Relaxed structures from a DFT study of gaseous HfBr(NMe2); name: bromo(dimethylamido)hafnium

They can include metastable forms and fragments. An ion may have rearranged or come apart. Learned potentials proposed many of the starting structures.

The neutral form of HfBr(NMe2) (1 Br, 2 C, 6 H, 1 Hf and 1 N atoms, singlet), relaxed in ωB97X-D3(BJ):
11
pbc="F F F"
Hf -0.499 1.951 0.73
Br 0.055 3.293 2.743
C 0.775 -0.968 0.516
N -0.034 0.141 0.055
C -0.681 -0.114 -1.229
H 1.577 -1.196 -0.198
H 0.169 -1.873 0.647
H 1.232 -0.72 1.476
H -1.359 -0.974 -1.174
H -1.29 0.75 -1.545
H 0.055 -0.289 -2.022

The cation of HfBr(NMe2) (1 Br, 2 C, 6 H, 1 Hf and 1 N atoms, charge +1, doublet), relaxed in ωB97X-D3(BJ):
11
pbc="F F F"
Hf -0.339 -2.161 0.001
Br 0.863 -3.146 -1.833
C 0.699 0.713 -0.769
N -0.062 -0.249 0.035
C -0.806 0.378 1.145
H 1.227 0.193 -1.568
H 1.427 1.23 -0.139
H 0.021 1.449 -1.208
H -0.122 0.87 1.84
H -1.372 -0.373 1.731
H -1.537 1.095 0.765

The anion of HfBr(NMe2) (1 Br, 2 C, 6 H, 1 Hf and 1 N atoms, charge -1, doublet), relaxed in ωB97X-D3(BJ):
11
pbc="F F F"
Hf -0.333 1.928 0.956
Br -0.138 3.733 2.816
C 0.772 -1.033 0.448
N -0.01 0.1 0.038
C -0.675 -0.127 -1.223
H 1.563 -1.278 -0.284
H 0.155 -1.941 0.572
H 1.258 -0.828 1.407
H -1.367 -0.986 -1.179
H -1.265 0.753 -1.509
H 0.041 -0.322 -2.041
